Relaxed structures from a DFT study of these cases:
- Al on Ga's site near the interface of amorphous SiO2 on amorphous InGaZnO4
- Al on Ga's site with added H near the interface of amorphous SiO2 on amorphous InGaZnO4

They can include metastable forms and reference structures, such as a clean host or a free molecule. Learned potentials proposed many of the starting structures, and made any amorphous part.

A periodic cell (AlGa19HIn20O150Si35Zn20, charge +1), relaxed in r2SCAN:
246
Lattice="11 0 0 0 11 0 0 0 26.3236" pbc="T T T"
Si 9.326 10.099 0.123
O 4.74 10.284 0.094
O 7.633 9.975 0.195
O 6.726 1.898 0.416
O 9.771 0.559 0.515
O 1.547 7.471 0.515
Zn 8.841 2.162 0.614
O 4.649 3.752 0.579
Zn 0.449 5.78 0.585
Ga 6.281 0.161 0.727
O 2.147 2.514 0.728
O 2.081 10.425 0.812
In 5.402 5.803 0.912
O 9.541 6.018 0.992
O 6.628 7.483 1.158
O 10.009 9.031 1.17
In 8.624 7.576 1.874
Ga 0.908 8.724 1.884
Zn 3 3.882 1.961
In 1.865 1.009 2.182
O 9.054 3.238 2.204
O 1.06 4.74 2.215
O 6.042 10.804 2.495
Zn 4.592 9.392 2.645
O 4.294 5.421 2.673
O 2.698 8.461 2.823
Ga 10.69 3.624 2.887
O 10.964 7.477 3.091
O 0.708 10.248 3.144
O 6.007 2.858 3.176
O 3.491 10.938 3.317
O 0.472 2.039 3.38
O 3.144 2.544 3.428
Zn 7.857 2.497 3.479
Zn 3.654 7.003 3.732
O 8.164 8.563 3.652
Ga 5.544 4.525 3.771
Zn 7.405 10.305 3.835
O 7.007 5.64 3.904
Zn 0.802 5.913 3.905
In 5.016 1.22 3.983
Ga 2.234 9.844 4.136
O 8.54 0.842 4.244
O 5.122 8.251 4.228
O 10.353 4.533 4.534
In 10.617 0.609 4.659
Zn 6.831 7.435 4.794
In 9.962 8.181 4.778
O 2.416 6.147 4.959
Ga 2.509 2.196 5.132
O 6.183 10.924 5.282
O 1.715 0.545 5.395
O 4.757 4.587 5.44
In 8.392 4.965 5.368
O 7.285 3.174 5.615
O 2.634 9.018 5.697
O 8.579 6.987 5.849
O 10.46 9.859 5.789
O 4.215 1.873 5.889
Zn 5.033 9.367 5.917
O 0.215 7.021 6.114
O 10.059 1.826 6.343
O 1.816 3.544 6.25
Ga 3.128 4.933 6.26
In 7.883 1.209 6.369
Zn 10.81 3.624 6.36
Ga 1.939 7.515 6.509
Ga 5.638 3.514 6.712
O 6.178 7.969 6.883
In 1.956 10.471 7.243
O 9.396 4.801 7.315
O 3.186 6.406 7.414
Ga 10.038 6.618 7.505
Ga 4.473 0.963 7.616
O 6.09 1.846 7.607
O 4.245 10.135 7.555
O 8.046 10.488 7.631
O 6.473 4.95 7.703
Zn 9.963 9.849 7.66
O 3.929 3.872 7.857
Ga 7.52 8.726 7.856
Zn 5.241 6.593 7.963
O 2.72 1.231 8.195
O 1.628 8.58 8.178
O 9.221 8.095 8.292
Zn 10.3 1.638 8.38
Ga 2.329 2.995 8.421
O 8.444 2.276 8.464
O 0.284 10.966 8.466
Ga 7.916 4.104 8.619
O 0.498 3.231 8.722
O 0.427 6.099 8.74
Ga 6.804 1.506 9.383
In 2.314 6.942 9.427
O 4.394 7.615 9.472
O 5.04 0.678 9.685
Ga 10.761 4.666 9.671
O 6.89 8.845 9.704
In 4.669 9.612 9.715
Zn 4.785 4.042 9.755
O 6.585 3.348 9.927
O 8.923 4.95 9.972
Zn 0.938 9.636 9.987
H 6.758 7.858 10.105
O 3.086 3.024 10.209
O 3.614 5.53 10.561
O 6.551 6.544 10.681
O 2.814 10.134 10.728
O 7.665 0.697 10.793
O 10.361 10.359 10.88
In 3.155 1.133 10.988
In 8.417 9.72 10.954
O 1.418 7.985 11.083
O 0.582 4.962 11.303
Al 8.04 5.844 11.291
O 9.793 2.513 11.413
Ga 4.857 6.724 11.373
Zn 2.416 4.279 11.525
O 9.078 7.204 11.722
In 7.767 2.641 11.819
Ga 10.62 0.914 11.882
O 1.305 1.633 11.989
O 4.748 8.53 12.027
O 5.746 2.48 12.336
In 0.177 6.897 12.374
O 7.624 4.65 12.521
Zn 10.639 3.821 12.613
In 2.71 8.936 12.754
O 7.611 9.469 12.832
O 3.637 1.093 13.053
O 4.611 5.72 13.084
O 9.925 0.044 13.423
O 2.497 4.167 13.45
O 2.229 6.859 13.382
Si 5.143 1.522 13.532
Zn 8.553 7.881 13.546
Ga 5.769 9.19 13.523
O 5.964 0.119 13.666
O 10.302 5.466 13.657
O 10.454 8.392 13.72
O 1.385 10.195 13.747
Zn 7.926 0.181 13.856
In 6.015 4.21 13.89
Si 3.156 5.619 13.904
In 1.948 2.035 14.013
O 8.238 2.104 14.005
O 10.88 2.659 14.137
Si 10.86 9.892 14.162
O 6.658 7.752 14.383
O 4.092 9.208 14.512
O 5.128 2.534 14.766
Si 9.487 2.552 14.975
Si 9.792 5.453 15.192
O 8.677 6.649 15.372
O 9.11 4.03 15.53
O 6.389 5.294 15.526
O 3.45 5.638 15.49
Si 7.022 6.732 15.609
O 10.4 10.042 15.723
O 2.132 2.027 15.987
O 0.056 5.699 16.145
Si 4.069 9.685 16.084
O 9.736 1.558 16.219
O 5.396 10.589 16.268
O 7.91 10.78 16.421
O 2.757 10.518 16.499
Si 9.519 0.018 16.659
Si 3.614 5.11 17.023
O 6.675 7.409 17.03
O 4.408 3.726 17.065
O 4.239 8.452 17.099
Si 6.527 0.181 17.235
Si 2.483 0.998 17.151
O 6.325 1.777 17.395
O 2.113 4.958 17.634
Si 0.598 5.521 17.646
Si 4.976 2.519 17.948
Si 5.287 7.495 17.873
O 3.801 1.406 18.022
O 4.489 6.101 17.966
O 1.264 0.921 18.209
O 9.908 10.773 18.195
O 0.581 7.009 18.291
O 10.607 4.556 18.494
O 6.503 10.514 18.71
Si 10.92 0.718 19.054
O 10.08 2.082 19.286
O 5.765 8.068 19.321
O 5.373 3.09 19.42
O 2.619 8.103 19.611
Si 1.168 7.39 19.733
Si 10.352 3.589 19.766
Si 5.893 9.597 19.891
O 4.365 9.963 20.311
O 3.136 4.023 20.412
O 0.28 0.047 20.469
O 0.183 8.412 20.507
O 1.347 6.035 20.585
O 0.668 3.516 20.689
Si 4.714 3.857 20.663
O 9.127 4.134 20.704
O 5.28 5.366 20.872
Si 3.352 8.835 20.864
Si 1.792 4.576 21.088
O 6.742 9.766 21.249
Si 0.627 9.74 21.336
O 2.203 9.603 21.705
O 4.072 7.673 21.757
O 4.955 3.019 22.026
Si 5.032 6.412 22.08
Si 8.83 3.976 22.286
O 6.499 6.965 22.436
O 7.536 3.056 22.54
O 1.951 4.697 22.686
O 10.85 9.83 22.73
O 6.082 0.837 22.849
Si 6.764 10.371 22.771
O 8.919 8.051 22.876
Si 6.107 2.434 22.99
O 10.16 3.416 23.012
O 8.56 5.416 23.055
O 8.344 10.618 23.092
Si 7.87 6.894 23.242
O 4.393 5.57 23.344
Si 9.452 9.498 23.418
O 6.096 9.387 23.847
Si 2.941 5.053 23.893
O 5.771 2.87 24.522
Si 10.576 3.42 24.581
O 2.364 6.336 24.72
O 0.747 2.333 24.817
O 2.981 3.693 24.797
O 7.585 6.934 24.852
O 9.715 9.477 25.005
O 3.002 0.918 25.145
O 2.828 9.08 25.08
O 10.913 4.909 25.184
O 9.141 3.15 25.335
Si 2.253 2.367 25.429
In 8.711 5.255 25.618
In 6.185 8.456 25.634
Si 2.747 7.565 25.703
Si 3.144 10.465 25.904
Si 5.949 3.21 26.089
O 4.303 7.28 26.187
O 6.88 4.549 26.311

A periodic cell (AlGa19HIn20O150Si35Zn20, charge +3), relaxed in r2SCAN:
246
Lattice="11 0 0 0 11 0 0 0 26.3236" pbc="T T T"
Si 9.351 10.087 0.097
O 7.659 9.989 0.205
O 4.734 10.28 0.172
O 9.835 0.543 0.477
O 6.777 1.91 0.451
Zn 8.904 2.131 0.456
Zn 0.488 5.814 0.519
O 1.596 7.478 0.508
O 4.701 3.733 0.621
Ga 6.302 0.165 0.726
O 2.162 2.503 0.724
O 2.062 10.392 0.805
In 5.45 5.807 0.923
O 9.582 6.027 0.977
O 6.67 7.492 1.157
O 10.047 9.042 1.154
Ga 0.954 8.767 1.838
Zn 3.042 3.883 1.926
In 8.663 7.594 1.859
O 9.152 3.244 2.037
In 1.872 1.002 2.161
O 1.128 4.764 2.151
O 6.069 10.882 2.514
Zn 4.607 9.448 2.603
O 4.315 5.446 2.676
Ga 10.767 3.633 2.777
O 2.728 8.498 2.824
O 10.997 7.512 3.056
O 0.722 10.274 3.147
Zn 7.936 2.413 3.178
O 3.497 10.981 3.308
O 0.507 2.062 3.363
O 3.216 2.596 3.445
O 6.138 2.903 3.393
O 8.198 8.631 3.629
Zn 3.705 7.051 3.715
Ga 5.532 4.577 3.808
O 6.992 5.705 3.846
Zn 0.865 5.95 3.805
Zn 7.417 10.352 3.848
In 5.018 1.261 3.998
Ga 2.252 9.872 4.129
O 8.549 0.924 4.233
O 5.16 8.319 4.216
O 10.399 4.537 4.417
In 10.634 0.655 4.662
In 10.005 8.243 4.733
Zn 6.864 7.507 4.806
O 2.427 6.21 4.934
Ga 2.547 2.239 5.135
In 8.468 5.005 5.144
O 6.201 10.996 5.299
O 1.729 0.602 5.403
O 4.749 4.656 5.479
O 2.684 9.08 5.705
O 8.609 7 5.75
O 10.555 9.894 5.777
O 4.24 1.926 5.938
Zn 5.043 9.421 5.932
O 7.37 3.388 6.029
O 0.229 7.079 6.086
O 1.799 3.586 6.213
Zn 10.829 3.632 6.25
Ga 3.088 4.99 6.252
In 7.812 1.268 6.365
O 10.03 1.857 6.366
Ga 1.947 7.571 6.462
Ga 5.547 3.581 6.796
O 6.199 8.018 6.86
O 9.473 4.869 7.145
In 1.948 10.511 7.238
O 3.163 6.474 7.404
Ga 10.036 6.695 7.454
O 8.074 10.537 7.536
Zn 9.944 9.879 7.609
O 4.277 10.166 7.604
Ga 4.458 0.995 7.691
O 6.031 1.941 7.731
O 3.811 3.923 7.871
O 6.337 5.001 7.881
Zn 5.21 6.693 7.94
Ga 7.469 8.822 7.93
Ga 8.015 4.123 8.12
O 2.682 1.25 8.205
O 9.195 8.143 8.233
O 1.59 8.637 8.174
Zn 10.235 1.662 8.391
Ga 2.241 3.002 8.439
O 0.239 0 8.493
O 8.385 2.319 8.527
O 0.422 3.253 8.731
O 0.362 6.139 8.742
In 2.261 6.98 9.394
Ga 6.757 1.666 9.506
O 4.379 7.598 9.533
Ga 10.655 4.706 9.638
Zn 4.622 4.106 9.714
O 6.85 8.918 9.696
O 5 0.753 9.763
O 8.789 4.866 9.757
In 4.77 9.621 9.759
Zn 0.928 9.649 9.966
O 6.43 3.503 10.138
O 2.993 3.022 10.229
H 6.79 7.151 10.423
O 3.433 5.544 10.581
O 2.826 10.113 10.719
O 7.614 0.636 10.798
O 6.448 6.328 10.848
Al 7.42 4.831 10.873
O 10.367 10.368 10.876
In 3.15 1.119 10.999
In 8.419 9.581 10.963
O 1.376 8.008 11.075
O 0.4 4.955 11.312
Ga 4.662 6.727 11.392
O 9.726 2.42 11.518
Zn 2.227 4.251 11.514
O 9.1 7.57 11.609
Ga 10.648 0.859 11.946
O 1.301 1.631 12.015
O 4.705 8.494 12.067
In 7.787 2.199 12.195
In 0.085 6.929 12.333
O 5.707 2.305 12.428
O 7.593 4.325 12.528
Zn 10.441 3.842 12.649
In 2.666 8.941 12.749
O 7.533 9.472 12.905
O 3.564 0.938 13.102
O 4.545 5.649 13.06
O 2.186 6.834 13.349
O 2.407 4.144 13.442
Zn 8.447 7.782 13.425
O 9.845 10.938 13.425
Si 5.04 1.384 13.614
O 10.165 5.496 13.639
Ga 5.711 9.102 13.575
O 1.304 10.128 13.739
O 5.923 0.036 13.829
O 10.364 8.3 13.825
In 5.916 4.146 13.881
Si 3.084 5.587 13.899
In 1.91 2.051 14.024
O 10.804 2.615 14.141
Si 10.796 9.811 14.195
Zn 7.889 10.971 14.22
O 8.187 1.93 14.27
O 6.651 7.616 14.317
O 4.06 9.13 14.559
O 4.961 2.498 14.766
Si 9.489 2.51 15.101
Si 9.763 5.449 15.216
O 6.377 5.205 15.503
O 3.43 5.59 15.474
O 8.641 6.612 15.454
O 9.107 4.008 15.565
Si 6.996 6.653 15.612
O 10.382 10.028 15.759
O 2.106 2.026 15.999
O 0.067 5.679 16.115
Si 4.031 9.632 16.126
O 9.802 1.54 16.344
O 5.396 10.484 16.331
O 7.917 10.773 16.415
O 2.741 10.52 16.477
Si 9.539 10.992 16.737
Si 3.589 5.069 17.018
O 6.575 7.387 16.973
O 4.41 3.695 17.056
Si 2.453 0.98 17.162
O 4.144 8.412 17.157
Si 6.514 0.137 17.271
O 6.287 1.732 17.378
O 2.092 4.904 17.618
Si 0.587 5.497 17.633
Si 5.231 7.462 17.888
O 3.769 1.392 18.027
Si 4.957 2.494 17.964
O 4.458 6.055 17.969
O 1.223 0.885 18.195
O 0.588 6.978 18.287
O 9.883 10.723 18.27
O 10.583 4.527 18.457
O 6.551 10.488 18.742
Si 10.906 0.7 19.097
O 10.066 2.063 19.301
O 5.774 8.038 19.308
O 5.367 3.06 19.425
O 2.625 8.078 19.608
Si 1.168 7.373 19.732
Si 10.349 3.582 19.752
Si 5.906 9.558 19.906
O 4.375 9.935 20.292
O 3.15 4.032 20.421
O 0.315 0.054 20.502
O 0.192 8.417 20.489
O 1.338 6.029 20.603
O 0.681 3.511 20.651
Si 4.726 3.848 20.673
O 9.125 4.14 20.68
O 5.315 5.35 20.864
Si 3.361 8.811 20.858
Si 1.794 4.567 21.091
Si 0.649 9.724 21.345
O 6.742 9.724 21.269
O 4.087 7.651 21.745
O 2.222 9.579 21.71
O 4.972 3.015 22.038
Si 5.05 6.395 22.07
Si 8.843 3.973 22.262
O 6.505 6.964 22.443
O 7.56 3.044 22.535
O 1.955 4.663 22.695
O 10.87 9.811 22.737
O 6.099 0.831 22.837
O 8.932 8.038 22.844
Si 6.774 10.363 22.776
Si 6.131 2.426 22.988
O 10.203 3.429 22.953
O 8.571 5.404 23.047
O 8.357 10.604 23.087
Si 7.887 6.884 23.223
O 4.409 5.549 23.329
Si 9.462 9.477 23.398
Si 2.963 5.032 23.886
O 6.096 9.409 23.875
O 5.809 2.844 24.535
Si 10.616 3.44 24.516
O 2.394 6.314 24.725
O 0.771 2.347 24.797
O 3.021 3.681 24.809
O 7.619 6.936 24.84
O 9.708 9.437 24.991
O 10.931 4.923 25.147
O 2.878 9.068 25.075
O 3.015 0.9 25.16
O 9.161 3.172 25.242
Si 2.274 2.357 25.42
In 8.74 5.265 25.597
In 6.223 8.438 25.626
Si 2.795 7.55 25.69
Si 3.155 10.447 25.911
Si 5.987 3.21 26.093
O 4.349 7.265 26.179
O 6.913 4.553 26.307

A periodic cell (AlGa19HIn20O150Si35Zn20, net moment 1 μB), relaxed in r2SCAN:
246
Lattice="11 0 0 0 11 0 0 0 26.3236" pbc="T T T"
O 4.753 10.309 0.048
Si 9.321 10.094 0.117
O 7.63 9.993 0.177
O 6.733 1.911 0.406
O 9.78 0.56 0.468
O 1.541 7.487 0.504
Zn 8.848 2.158 0.608
O 4.644 3.756 0.569
Zn 0.455 5.787 0.584
Ga 6.279 0.176 0.721
O 2.143 2.526 0.717
O 2.101 10.45 0.798
In 5.399 5.815 0.925
O 9.553 6.022 0.997
O 6.648 7.481 1.147
O 9.995 9.034 1.174
In 8.634 7.563 1.915
Ga 0.893 8.719 1.9
Zn 2.99 3.895 1.964
In 1.866 1.016 2.178
O 9.049 3.249 2.183
O 1.059 4.75 2.208
O 6.035 10.812 2.483
O 4.279 5.426 2.67
Zn 4.588 9.397 2.659
O 2.669 8.465 2.826
Ga 10.685 3.631 2.877
O 10.935 7.478 3.092
O 0.7 10.258 3.13
O 6.001 2.877 3.165
O 3.486 10.942 3.312
O 0.458 2.042 3.36
O 3.134 2.55 3.421
Zn 7.851 2.505 3.462
Zn 3.642 7.011 3.73
O 8.155 8.572 3.678
Ga 5.542 4.543 3.772
Zn 7.391 10.313 3.837
O 7.003 5.664 3.896
Zn 0.786 5.919 3.912
In 5.008 1.237 3.976
Ga 2.221 9.858 4.139
O 8.536 0.85 4.226
O 5.11 8.254 4.217
O 10.353 4.535 4.527
In 10.609 0.618 4.656
Zn 6.822 7.446 4.826
In 9.956 8.195 4.8
O 2.404 6.157 4.958
Ga 2.504 2.209 5.13
O 6.164 10.94 5.271
O 1.712 0.556 5.383
O 4.749 4.606 5.44
In 8.393 4.968 5.355
O 7.27 3.187 5.612
O 2.636 9.029 5.698
O 10.528 9.862 5.797
O 4.208 1.888 5.887
O 8.591 6.98 5.868
Zn 5.017 9.379 5.906
O 0.21 7.02 6.124
O 10.048 1.835 6.34
O 1.806 3.552 6.252
Ga 3.115 4.944 6.258
In 7.867 1.223 6.354
Zn 10.799 3.632 6.363
Ga 1.93 7.528 6.509
Ga 5.628 3.526 6.71
O 6.174 7.981 6.855
In 1.934 10.478 7.238
O 9.382 4.803 7.329
O 3.181 6.42 7.413
Ga 10.005 6.634 7.505
Ga 4.462 0.967 7.612
O 6.076 1.86 7.607
O 4.245 10.138 7.561
O 8.066 10.505 7.577
O 6.457 4.961 7.717
Zn 9.955 9.848 7.652
O 3.911 3.881 7.856
Zn 5.219 6.614 7.92
Ga 7.48 8.764 7.887
O 2.707 1.233 8.188
O 1.63 8.586 8.188
O 9.197 8.111 8.306
Zn 10.28 1.636 8.373
Ga 2.31 2.996 8.411
O 8.428 2.285 8.475
O 0.273 10.969 8.48
Ga 7.913 4.113 8.607
O 0.481 3.231 8.721
O 0.405 6.117 8.752
Ga 6.778 1.535 9.385
In 2.306 6.941 9.425
O 4.409 7.575 9.51
O 5.023 0.707 9.686
Zn 4.76 4.035 9.734
Ga 10.759 4.67 9.666
O 6.84 8.925 9.66
In 4.728 9.6 9.693
O 6.571 3.377 9.944
O 8.918 4.93 9.993
Zn 0.931 9.629 9.983
O 3.067 3.012 10.205
H 6.704 7.419 10.312
O 3.593 5.507 10.585
O 2.84 10.106 10.73
O 7.645 0.741 10.807
O 6.566 6.537 10.781
In 8.358 9.749 10.846
O 10.336 10.332 10.887
In 3.163 1.113 10.963
O 1.421 7.983 11.1
O 0.578 4.949 11.308
Al 8.107 5.799 11.343
O 9.796 2.503 11.435
Ga 4.774 6.722 11.402
Zn 2.401 4.242 11.534
In 7.765 2.655 11.812
O 9.11 7.159 11.753
Ga 10.615 0.89 11.862
O 1.306 1.602 11.988
O 4.747 8.504 12.058
O 5.75 2.49 12.371
In 0.195 6.881 12.388
Zn 10.67 3.792 12.624
O 7.607 4.643 12.55
In 2.71 8.953 12.741
O 7.607 9.467 12.768
O 3.645 1.072 13.047
O 4.608 5.704 13.101
O 9.944 0.043 13.438
O 2.234 6.851 13.395
Si 5.142 1.508 13.545
O 2.49 4.148 13.464
Zn 8.57 7.919 13.52
Ga 5.783 9.186 13.52
O 5.976 0.11 13.674
O 10.314 5.439 13.666
O 10.471 8.387 13.737
Zn 7.944 0.182 13.751
O 1.4 10.202 13.783
In 5.999 4.184 13.915
Si 3.146 5.601 13.913
In 1.943 1.978 14.01
O 8.242 2.095 14.01
O 10.892 2.644 14.162
Si 10.87 9.889 14.177
O 6.706 7.779 14.4
O 4.104 9.207 14.52
O 5.115 2.503 14.793
Si 9.49 2.534 14.982
Si 9.802 5.432 15.196
O 8.699 6.632 15.392
O 9.114 4.013 15.542
O 6.388 5.309 15.52
O 3.446 5.627 15.501
Si 7.05 6.734 15.611
O 10.406 10.032 15.739
O 2.144 2.005 15.986
O 0.074 5.674 16.144
Si 4.081 9.679 16.088
O 9.73 1.545 16.234
O 5.398 10.595 16.281
O 2.766 10.498 16.522
O 7.916 10.756 16.463
Si 9.52 0.005 16.673
Si 3.623 5.107 17.031
O 6.697 7.398 17.04
O 4.417 3.723 17.074
O 4.26 8.443 17.1
Si 6.533 0.178 17.246
Si 2.494 0.985 17.156
O 6.337 1.777 17.404
Si 0.607 5.514 17.647
O 2.125 4.959 17.655
Si 5.307 7.487 17.875
O 3.811 1.401 18.028
Si 4.985 2.513 17.951
O 4.504 6.096 17.972
O 1.28 0.918 18.221
O 9.926 10.761 18.207
O 0.577 7.006 18.283
O 10.615 4.549 18.496
O 6.492 10.521 18.725
Si 10.933 0.711 19.06
O 10.092 2.075 19.289
O 5.775 8.064 19.325
O 5.378 3.083 19.425
O 2.615 8.105 19.602
Si 1.164 7.391 19.724
Si 10.359 3.583 19.767
Si 5.894 9.592 19.899
O 4.366 9.952 20.32
O 3.14 4.028 20.412
O 0.293 0.047 20.479
O 0.18 8.413 20.5
O 1.343 6.035 20.573
O 0.675 3.516 20.692
Si 4.718 3.85 20.667
O 9.127 4.124 20.693
O 5.293 5.355 20.875
Si 3.35 8.823 20.863
Si 1.795 4.582 21.087
Si 0.629 9.734 21.34
O 6.749 9.767 21.25
O 4.066 7.654 21.744
O 2.203 9.587 21.709
O 4.95 3.006 22.026
Si 5.038 6.405 22.078
Si 8.826 3.976 22.277
O 6.499 6.972 22.425
O 7.531 3.055 22.526
O 1.954 4.716 22.681
O 10.853 9.821 22.733
Si 6.772 10.368 22.774
O 6.089 0.834 22.85
O 8.919 8.051 22.855
Si 6.107 2.432 22.992
O 10.156 3.42 23.003
O 8.556 5.421 23.023
O 8.353 10.618 23.089
Si 7.871 6.894 23.231
O 4.4 5.567 23.341
Si 9.452 9.489 23.419
O 6.108 9.375 23.838
Si 2.941 5.068 23.895
O 5.771 2.874 24.517
Si 10.573 3.436 24.574
O 2.37 6.359 24.706
O 0.747 2.35 24.802
O 2.977 3.708 24.79
O 7.594 6.934 24.838
O 9.708 9.45 25.003
O 3.001 0.937 25.119
O 2.83 9.096 25.067
O 10.912 4.926 25.168
O 9.141 3.163 25.329
Si 2.25 2.38 25.423
In 8.71 5.266 25.636
In 6.192 8.464 25.642
Si 2.748 7.585 25.701
Si 3.152 10.486 25.887
Si 5.947 3.22 26.088
O 4.301 7.296 26.187
O 6.872 4.563 26.296

A periodic cell (AlGa19HIn20O150Si35Zn20, charge +1), relaxed in r2SCAN:
246
Lattice="11 0 0 0 11 0 0 0 26.3236" pbc="T T T"
Si 9.335 10.1 0.108
O 4.752 10.296 0.089
O 7.642 9.986 0.198
O 6.743 1.907 0.415
O 9.793 0.566 0.46
O 1.57 7.486 0.506
Zn 8.858 2.16 0.565
O 4.665 3.753 0.579
Zn 0.464 5.806 0.562
Ga 6.291 0.17 0.725
O 2.166 2.514 0.726
O 2.093 10.426 0.806
In 5.421 5.81 0.912
O 9.557 6.037 0.979
O 6.648 7.489 1.149
O 10.026 9.052 1.168
In 8.642 7.595 1.868
Ga 0.937 8.746 1.874
Zn 3.012 3.891 1.954
O 9.072 3.258 2.146
In 1.883 1.012 2.182
O 1.085 4.752 2.179
O 6.056 10.832 2.497
O 4.296 5.434 2.66
Zn 4.614 9.412 2.659
Ga 10.719 3.623 2.825
O 2.722 8.482 2.825
O 10.982 7.491 3.063
O 0.731 10.26 3.141
O 6.037 2.877 3.201
O 0.462 2.033 3.336
O 3.507 10.962 3.314
Zn 7.881 2.459 3.382
O 3.161 2.569 3.446
O 8.18 8.59 3.642
Zn 3.688 7.027 3.73
Ga 5.536 4.543 3.769
Zn 7.412 10.321 3.842
O 6.991 5.671 3.855
Zn 0.825 5.93 3.872
In 5.026 1.243 3.992
Ga 2.253 9.866 4.14
O 8.555 0.863 4.228
O 5.149 8.277 4.235
O 10.388 4.525 4.471
In 10.634 0.634 4.668
In 9.985 8.214 4.749
Zn 6.855 7.462 4.826
O 2.428 6.175 4.938
Ga 2.563 2.218 5.166
In 8.428 4.962 5.219
O 6.189 10.96 5.283
O 1.742 0.58 5.397
O 4.743 4.617 5.434
O 7.293 3.215 5.681
O 2.695 9.056 5.699
O 8.619 6.96 5.775
O 10.548 9.866 5.768
O 4.271 1.919 5.929
Zn 5.048 9.399 5.946
O 0.236 7.033 6.068
O 1.819 3.569 6.241
Zn 10.831 3.614 6.302
Ga 3.117 4.972 6.257
In 7.851 1.228 6.363
O 10.042 1.841 6.352
Ga 1.947 7.555 6.48
Ga 5.599 3.524 6.707
O 6.214 8.004 6.875
O 9.427 4.815 7.193
In 1.981 10.492 7.253
O 3.195 6.453 7.396
Ga 10.026 6.657 7.437
O 8.096 10.511 7.535
Zn 9.98 9.851 7.63
O 4.287 10.161 7.611
Ga 4.497 0.988 7.724
O 6.084 1.93 7.705
O 6.448 4.972 7.69
O 3.878 3.912 7.869
Zn 5.223 6.669 7.93
Ga 7.487 8.805 7.952
O 1.61 8.594 8.138
O 2.711 1.263 8.173
O 9.212 8.115 8.227
Ga 8.011 4.131 8.32
Zn 10.278 1.628 8.391
Ga 2.281 3.008 8.429
O 8.417 2.313 8.501
O 0.291 10.977 8.459
O 0.453 3.244 8.723
O 0.39 6.113 8.703
In 2.276 6.988 9.4
Ga 6.809 1.637 9.493
O 4.394 7.597 9.517
Ga 10.715 4.7 9.648
O 5.02 0.77 9.73
Zn 4.665 4.081 9.731
O 6.865 8.91 9.711
O 8.857 4.894 9.839
In 4.796 9.619 9.786
Zn 0.934 9.688 10.011
O 6.537 3.587 10.056
O 3.023 3.024 10.224
H 6.809 7.189 10.446
O 3.469 5.537 10.572
O 2.853 10.127 10.718
O 7.627 0.621 10.789
O 6.45 6.345 10.819
O 10.35 10.385 10.884
In 3.149 1.13 11.021
Al 7.487 4.909 10.958
In 8.452 9.519 11.022
O 1.396 8.008 11.07
O 0.454 4.963 11.309
Ga 4.674 6.731 11.398
O 9.697 2.441 11.526
Zn 2.268 4.254 11.528
O 9.063 7.482 11.586
Ga 10.614 0.872 11.938
O 1.281 1.644 12.002
O 4.717 8.507 12.051
In 7.75 2.196 12.182
In 0.024 6.958 12.277
O 5.666 2.338 12.356
Zn 10.461 3.846 12.636
O 7.577 4.335 12.579
In 2.665 8.926 12.763
O 7.569 9.47 12.945
O 3.55 0.989 13.109
O 4.553 5.658 13.064
O 2.196 6.842 13.348
O 2.426 4.147 13.454
Zn 8.481 7.769 13.456
O 9.885 10.993 13.475
Si 5.046 1.432 13.584
O 10.185 5.502 13.632
Ga 5.747 9.137 13.553
O 5.917 0.076 13.764
O 10.407 8.329 13.812
O 1.337 10.154 13.758
In 5.908 4.142 13.924
Si 3.09 5.6 13.894
In 1.89 2.042 14.032
O 10.815 2.646 14.155
Si 10.82 9.836 14.2
Zn 7.896 10.986 14.181
O 8.182 1.949 14.262
O 6.587 7.613 14.32
O 4.071 9.158 14.538
O 5.003 2.488 14.783
Si 9.489 2.522 15.085
Si 9.752 5.457 15.192
O 8.624 6.625 15.414
O 6.368 5.212 15.544
O 3.424 5.614 15.476
O 9.103 4.02 15.565
Si 6.972 6.668 15.593
O 10.41 10.028 15.78
O 2.068 2.028 16.011
O 0.039 5.7 16.121
Si 4.043 9.656 16.1
O 9.797 1.555 16.34
O 5.404 10.513 16.31
O 7.925 10.782 16.42
O 2.749 10.528 16.479
Si 9.548 0.003 16.723
Si 3.583 5.092 17.014
O 6.597 7.398 16.981
O 4.381 3.71 17.065
O 4.163 8.435 17.136
Si 2.452 0.99 17.155
Si 6.521 0.159 17.252
O 6.297 1.753 17.382
O 2.083 4.942 17.622
Si 0.572 5.518 17.626
Si 4.952 2.503 17.944
Si 5.241 7.479 17.868
O 3.775 1.394 18.023
O 4.455 6.079 17.967
O 1.248 0.871 18.228
O 0.567 7.001 18.285
O 9.883 10.741 18.266
O 10.582 4.549 18.475
O 6.539 10.505 18.728
Si 10.911 0.704 19.095
O 10.078 2.074 19.303
O 5.764 8.053 19.302
O 5.364 3.071 19.411
O 2.615 8.102 19.597
Si 1.163 7.39 19.721
Si 10.348 3.591 19.757
Si 5.903 9.575 19.889
O 4.374 9.95 20.297
O 3.141 4.028 20.415
O 0.282 0.058 20.517
O 0.187 8.42 20.496
O 1.348 6.041 20.583
O 0.673 3.526 20.669
Si 4.72 3.847 20.658
O 9.126 4.138 20.696
Si 3.357 8.825 20.849
O 5.299 5.353 20.86
Si 1.793 4.582 21.083
O 6.746 9.739 21.249
Si 0.639 9.731 21.349
O 4.077 7.657 21.734
O 2.217 9.592 21.702
O 4.966 3.009 22.019
Si 5.04 6.401 22.064
Si 8.836 3.973 22.278
O 6.501 6.961 22.426
O 7.548 3.046 22.534
O 1.949 4.696 22.683
O 6.099 0.829 22.837
O 10.873 9.796 22.75
Si 6.779 10.362 22.763
O 8.924 8.038 22.854
Si 6.119 2.426 22.983
O 10.178 3.423 22.992
O 8.558 5.409 23.05
O 8.363 10.607 23.073
Si 7.872 6.888 23.23
O 4.398 5.561 23.326
Si 9.459 9.477 23.411
O 6.112 9.386 23.846
Si 2.946 5.055 23.885
O 5.781 2.86 24.516
Si 10.591 3.437 24.562
O 2.379 6.343 24.71
O 0.757 2.348 24.814
O 2.992 3.699 24.795
O 7.593 6.937 24.84
O 9.698 9.441 25
O 3.009 0.923 25.138
O 2.85 9.087 25.069
O 10.923 4.925 25.167
O 9.149 3.168 25.305
Si 2.264 2.372 25.426
In 8.722 5.266 25.612
In 6.201 8.46 25.632
Si 2.769 7.572 25.692
Si 3.157 10.471 25.898
Si 5.96 3.215 26.081
O 4.323 7.282 26.174
O 6.888 4.557 26.293
